Relaxed point defects in MgTe (P63/mmc)

Each is one defect in a periodic cell, named by the atoms that it adds and removes. Nearby atoms may have rearranged, and its site needn't be the most stable one. Unless it was free, the lattice is the bulk crystal's, which may come from another functional.

N in place of one Te atom (Mg24NTe23, charge -1), relaxed in r2SCAN+rVV10:
48
Lattice="8.3816 0 -6.8393 -4.1908 7.2587 -6.8393 4.1908 7.2587 6.8393" pbc="T T T"
Mg 4.325 8.018 -10.683
Mg 0.043 7.257 -10.222
Te 4.123 4.84 -8.573
Te 2.142 8.494 -8.603
Te 6.303 8.441 -8.508
Mg 6.075 3.71 -6.951
Mg 4.173 7.236 -6.928
Mg 6.287 10.902 -6.854
Mg 2.155 3.613 -6.811
Mg 0.034 7.29 -6.828
Te 6.358 6.019 -5.155
Te -0.054 9.694 -5.167
Te 4.288 2.431 -5.054
Te -2.085 6.112 -5.113
Te 2.101 6.057 -5.124
Te 4.204 9.666 -5.136
Te 8.417 9.696 -5.114
Te 6.363 13.389 -5.122
N 8.627 2.598 -4.686
Mg 6.977 3.434 -3.828
Mg 10.118 3.447 -3.504
Mg 2.086 10.852 -3.482
Mg -2.095 3.678 -3.42
Mg 4.271 7.171 -3.421
Mg 8.427 7.253 -3.379
Mg 0.033 7.356 -3.429
Mg 6.278 10.887 -3.419
Mg 2.13 3.659 -3.278
Te -0.038 12 -1.785
Te 4.181 4.876 -1.729
Te 2.109 8.465 -1.715
Te 6.304 8.466 -1.695
Te 4.182 12.096 -1.708
Te 2.016 1.208 -1.608
Te -0.028 4.771 -1.618
Te 8.365 4.862 -1.623
Te 10.517 8.495 -1.628
Mg 6.173 3.639 -0.124
Mg -0.001 14.262 -0.139
Mg 4.147 7.149 -0.014
Mg 0.066 7.246 0.031
Mg 2.092 10.897 -0.022
Mg 8.403 7.303 0.055
Mg 1.263 3.162 0.505
Te 6.319 6.073 1.745
Te 4.219 9.687 1.721
Te 2.069 6.021 1.763
Mg 4.184 7.239 3.392

N in place of one Te atom (Mg24NTe23, charge +1), loosely relaxed in r2SCAN+rVV10:
48
Lattice="8.3816 0 -6.8393 -4.1908 7.2587 -6.8393 4.1908 7.2587 6.8393" pbc="T T T"
Mg 4.099 7.323 -10.429
N 4.796 9.269 -10.386
Te 4.11 4.869 -8.68
Te 5.948 8.609 -8.674
Te 1.972 8.359 -8.399
Mg 6.071 3.793 -7.002
Mg 2.11 3.688 -6.868
Mg 6.239 10.972 -6.893
Mg -0.101 7.231 -6.786
Mg 4.1 7.208 -6.842
Te 6.334 6.091 -5.27
Te 8.343 9.674 -5.224
Te 6.269 13.405 -5.188
Te 2.052 6.035 -5.094
Te -2.141 6.059 -5.138
Te -0.079 9.695 -5.147
Te 4.153 9.709 -5.147
Te 4.414 2.46 -5.048
Mg 10.328 3.591 -3.601
Mg 2.161 3.642 -3.456
Mg 4.196 7.261 -3.475
Mg 2.086 10.889 -3.47
Mg 6.217 10.914 -3.479
Mg 4.128 0.029 -3.37
Mg -0.119 7.302 -3.391
Mg 8.321 7.322 -3.408
Mg 7.174 3.014 -3.257
Te 4.281 4.884 -1.791
Te -0.049 12.026 -1.818
Te -0.019 4.813 -1.67
Te 8.367 4.966 -1.661
Te 2.029 8.446 -1.747
Te 6.257 8.541 -1.734
Te 10.487 8.526 -1.681
Te 4.134 12.105 -1.729
Te 1.997 1.262 -1.618
Mg 2.336 3.806 -0.184
Mg -0.023 14.269 -0.178
Mg 4.186 7.228 -0.062
Mg 2.075 10.867 -0.059
Mg 6.245 3.668 -0.033
Mg 8.323 7.417 0.034
Mg 0.139 7.187 0.059
Te 2.078 6.025 1.727
Te 6.283 6.11 1.718
Te 4.225 9.672 1.671
Mg 2.107 10.859 3.345
Mg 4.2 7.288 3.384

N in place of one Te atom (Mg24NTe23, atomic moments summing to 0.6 μB), loosely relaxed in r2SCAN+rVV10:
48
Lattice="8.3816 0 -6.8393 -4.1908 7.2587 -6.8393 4.1908 7.2587 6.8393" pbc="T T T"
Mg 4.195 7.788 -10.532
Mg 6.27 3.649 -10.267
Mg 0.012 7.255 -10.208
Te 4.125 4.861 -8.591
Te 2.097 8.461 -8.525
Te 6.266 8.454 -8.515
Mg 6.085 3.725 -6.952
Mg 4.182 7.227 -6.899
Mg 6.302 10.897 -6.886
Mg 2.143 3.627 -6.849
Mg -0.004 7.252 -6.813
Mg 8.396 7.256 -6.811
Te 4.275 2.408 -5.082
Te 2.088 6.045 -5.109
Te 6.339 5.992 -5.122
Te -2.099 6.112 -5.099
Te -0.06 9.672 -5.126
Te 4.199 9.684 -5.129
Te 8.405 9.676 -5.113
Te 6.332 13.387 -5.122
N 8.434 2.452 -4.357
Mg 6.766 3.397 -3.668
Mg 10.086 3.402 -3.629
Mg 2.122 3.63 -3.414
Mg 4.209 7.237 -3.434
Mg -0.007 7.277 -3.373
Mg 8.378 7.253 -3.368
Mg 2.089 10.873 -3.442
Mg 6.279 10.9 -3.435
Te -0.026 12.026 -1.769
Te 8.377 4.843 -1.658
Te 4.211 4.851 -1.731
Te 2.091 8.452 -1.708
Te 6.279 8.464 -1.707
Te 4.173 12.09 -1.706
Te 2.028 1.229 -1.614
Te -0.012 4.767 -1.618
Te 10.526 8.497 -1.626
Mg 6.253 3.629 -0.061
Mg 2.228 3.721 -0.065
Mg 0.01 14.285 -0.123
Mg 4.174 7.213 -0.015
Mg 8.382 7.284 0.036
Mg 2.066 10.912 -0.021
Te 2.051 6.019 1.744
Te 6.299 6.065 1.731
Te 4.207 9.684 1.712
Mg 4.189 7.24 3.405
